Relaxed structures: Cmcm YSi(010) on P42/mnm ZnF2(110)

5 cells of YSi(010) on 4 of ZnF2(110), with [201] along [1-12]; the film is strained by +4.3% and −3.0% in the plane and +0.2% along its normal. The learned potential PET-MAD placed the film on the substrate, for up to three pairs of terminations. DFT then relaxed up to 6 Å on each side of the interface, with the rest of the substrate held and the rest of the film rigid, and the same atoms of each slab alone.

The interface (96 F, 30 Si, 30 Y and 48 Zn atoms), relaxed in r2SCAN+rVV10:
204
Lattice="6.264 6.6227 0 -6.264 6.6227 0 0 0 48" pbc="T T F"
F -6.263 6.622 6.736
F -3.13 6.622 6.736
F 0.002 6.622 6.736
F 3.134 6.622 6.736
F -1.562 2.089 7.892
F 1.57 2.089 7.892
F -1.564 4.542 7.904
F 1.568 4.542 7.904
Zn -4.696 6.626 7.873
Zn -1.564 6.626 7.873
Zn 1.568 6.626 7.873
Zn 4.7 6.626 7.873
F -1.562 8.712 7.892
F 1.57 8.712 7.892
F -1.564 11.164 7.904
F 1.568 11.164 7.904
Zn -3.128 3.315 8.107
Zn 0.004 3.315 8.107
Zn 3.136 3.315 8.107
Zn 0.004 9.938 8.107
F 0 0.009 9.308
F -3.132 6.632 9.308
F 0 6.632 9.308
F 3.132 6.632 9.308
F 0.001 3.308 10.072
F -3.131 9.93 10.072
F 0.001 9.93 10.072
F 3.133 9.93 10.072
F -4.696 5.313 11.349
F -1.564 5.313 11.349
F 1.568 5.313 11.349
F 4.7 5.313 11.349
Zn -6.263 6.622 11.305
Zn -3.131 6.622 11.305
Zn 0.001 6.622 11.305
Zn 3.133 6.622 11.305
Zn -1.565 3.31 11.385
Zn 1.567 3.31 11.385
F -4.696 7.931 11.352
F -1.564 7.931 11.352
F 1.568 7.931 11.352
F 4.7 7.931 11.352
Zn -1.565 9.933 11.385
Zn 1.567 9.933 11.385
F -3.132 3.311 12.651
F 0 3.311 12.651
F 3.132 3.311 12.651
F 0 9.934 12.651
F 0 0 13.351
F -3.132 6.623 13.351
F 0 6.623 13.351
F 3.132 6.623 13.351
F -1.566 2.005 14.657
F 1.566 2.005 14.657
Zn -3.132 3.311 14.657
Zn 0 3.311 14.657
Zn 3.132 3.311 14.657
F -1.566 4.617 14.657
F 1.566 4.617 14.657
Zn -4.698 6.623 14.657
Zn -1.566 6.623 14.657
Zn 1.566 6.623 14.657
Zn 4.698 6.623 14.657
F -1.566 8.628 14.657
F 1.566 8.628 14.657
Zn 0 9.934 14.657
F -1.566 11.24 14.657
F 1.566 11.24 14.657
F 0 0 15.963
F -3.132 6.623 15.963
F 0 6.623 15.963
F 3.132 6.623 15.963
F -3.132 3.311 16.662
F 0 3.311 16.662
F 3.132 3.311 16.662
F 0 9.934 16.662
Zn 0 0 17.968
Zn -1.566 3.311 17.968
Zn 1.566 3.311 17.968
F -4.698 5.317 17.968
F -1.566 5.317 17.968
F 1.566 5.317 17.968
F 4.698 5.317 17.968
Zn -3.132 6.623 17.968
Zn 0 6.623 17.968
Zn 3.132 6.623 17.968
F -4.698 7.929 17.968
F -1.566 7.929 17.968
F 1.566 7.929 17.968
F 4.698 7.929 17.968
Zn -1.566 9.934 17.968
Zn 1.566 9.934 17.968
F -3.132 3.311 19.274
F 0 3.311 19.274
F 3.132 3.311 19.274
F 0 9.934 19.274
F 0 0 19.973
F -3.132 6.623 19.973
F 0 6.623 19.973
F 3.132 6.623 19.973
F -1.576 1.991 21.208
F 1.539 2 21.233
Zn -3.131 3.316 21.248
Zn -4.74 6.626 21.225
F -1.57 8.644 21.243
Zn -0.028 3.284 21.255
F -1.565 4.609 21.301
Zn -1.522 6.629 21.31
Zn 1.563 6.631 21.321
Zn 4.662 6.622 21.329
F 1.564 8.666 21.289
Zn -3.137 9.905 21.289
Zn -0.016 9.92 21.276
F -1.569 11.241 21.335
F 1.551 4.574 21.35
F 1.54 11.249 21.355
F -3.206 6.726 22.49
F 0.017 6.684 22.548
F 3.134 6.641 22.618
F -0.058 0.075 22.721
F -3.041 3.247 23.24
F -0.05 3.003 23.288
F -3.147 9.776 23.325
F -0.061 9.954 23.326
Zn 1.383 4.082 24.127
F -1.735 5.238 24.359
F -4.747 5.36 24.435
Zn -3.157 6.568 24.407
Zn 1.619 9.901 24.419
Zn 2.015 6.218 24.506
F -1.671 7.9 24.487
Zn -1.57 3.23 24.614
Zn -1.591 9.867 24.601
Zn -0.056 13.132 24.708
F 2.07 8.063 24.766
F -1.376 11.788 25.261
Zn -0.437 6.52 25.425
F -1.057 1.348 25.466
F -4.205 7.582 25.698
F -3.081 3.475 25.923
F -0.072 3.584 25.917
F 0.472 10.074 26.005
F -2.457 9.674 26.377
F 2.606 5.797 26.491
Y -0.584 2.357 27.713
Y 4.291 4.928 27.663
Y -3.072 7.761 27.714
Y 1.889 10.228 27.773
Y 0.843 6.24 27.919
Si -5.648 6.301 28.579
Si -1.845 5.026 28.659
Si 1.877 3.608 28.823
Si 3.205 7.7 28.783
Si -0.533 8.885 28.792
Si 0.025 4.302 30.234
Si -3.715 5.64 30.155
Si 5.059 6.966 30.219
Si -2.457 9.58 30.236
Si 1.301 8.291 30.271
Y 1.293 1.625 30.929
Y 2.562 5.631 30.944
Y -1.217 6.941 30.944
Y 0.025 10.965 30.907
Y -2.464 3.011 30.95
Y 0.041 4.308 33.236
Y -3.718 5.633 33.236
Y 5.052 6.957 33.236
Y 1.293 8.282 33.236
Y -2.465 9.606 33.236
Si 1.293 1.659 33.928
Si -2.466 2.984 33.928
Si 2.546 5.633 33.928
Si -1.213 6.957 33.928
Si 0.04 10.931 33.928
Si -0.586 2.323 35.509
Si 4.426 4.972 35.509
Si 0.667 6.297 35.509
Si -3.091 7.621 35.509
Si 1.92 10.27 35.509
Y 1.92 3.647 36.201
Y -1.839 4.971 36.201
Y -5.597 6.296 36.201
Y 3.173 7.62 36.201
Y -0.586 8.945 36.201
Y -0.587 2.321 38.491
Y 4.424 4.971 38.491
Y 0.666 6.295 38.491
Y -3.093 7.62 38.491
Y 1.918 10.269 38.491
Si 1.916 3.649 39.213
Si -1.843 4.973 39.213
Si -5.601 6.298 39.213
Si 3.168 7.623 39.213
Si -0.59 8.947 39.213
Si 0.038 4.313 40.76
Si -3.72 5.638 40.76
Si 5.049 6.962 40.76
Si 1.291 8.287 40.76
Si -2.468 9.611 40.76
Y 1.29 1.664 41.385
Y -2.469 2.989 41.385
Y 2.542 5.638 41.385
Y -1.216 6.962 41.385
Y 0.037 10.936 41.385

The strained slab of Cmcm YSi(010) alone (30 Si and 30 Y atoms), relaxed in r2SCAN+rVV10:
60
Lattice="6.264 6.6227 0 -6.264 6.6227 0 0 0 26.88" pbc="T T F"
Y -0.702 2.293 6.766
Y 4.309 4.942 6.766
Y 0.551 6.267 6.766
Y -3.208 7.591 6.766
Y 1.804 10.24 6.766
Si 1.804 3.618 7.35
Si -1.955 4.942 7.35
Si -5.713 6.267 7.35
Si 3.056 7.591 7.35
Si -0.702 8.916 7.35
Si -0.076 4.28 8.97
Si -3.834 5.605 8.97
Si 4.936 6.929 8.97
Si 1.177 8.254 8.97
Si -2.581 9.578 8.97
Y 1.177 1.631 9.652
Y -2.581 2.955 9.652
Y 2.43 5.604 9.652
Y -1.328 6.929 9.652
Y -0.075 10.903 9.652
Y -0.076 4.28 11.959
Y -3.834 5.604 11.959
Y 4.936 6.929 11.959
Y 1.177 8.254 11.959
Y -2.581 9.578 11.959
Si 1.177 1.631 12.65
Si -2.582 2.955 12.65
Si 2.429 5.604 12.65
Si -1.329 6.929 12.65
Si -0.076 10.903 12.65
Si -0.702 2.295 14.231
Si 4.309 4.944 14.231
Si 0.551 6.268 14.231
Si -3.207 7.593 14.231
Si 1.804 10.242 14.231
Y 1.803 3.618 14.923
Y -1.955 4.943 14.923
Y -5.713 6.268 14.923
Y 3.056 7.592 14.923
Y -0.702 8.917 14.923
Y -0.704 2.293 17.213
Y 4.308 4.942 17.213
Y 0.549 6.267 17.213
Y -3.209 7.591 17.213
Y 1.802 10.24 17.213
Si 1.799 3.621 17.935
Si -1.959 4.945 17.935
Si -5.718 6.27 17.935
Si 3.052 7.594 17.935
Si -0.706 8.919 17.935
Si -0.078 4.285 19.482
Si -3.837 5.61 19.482
Si 4.933 6.934 19.482
Si 1.175 8.259 19.482
Si -2.584 9.583 19.482
Y 1.173 1.636 20.107
Y -2.585 2.96 20.107
Y 2.426 5.609 20.107
Y -1.332 6.934 20.107
Y -0.079 10.908 20.107
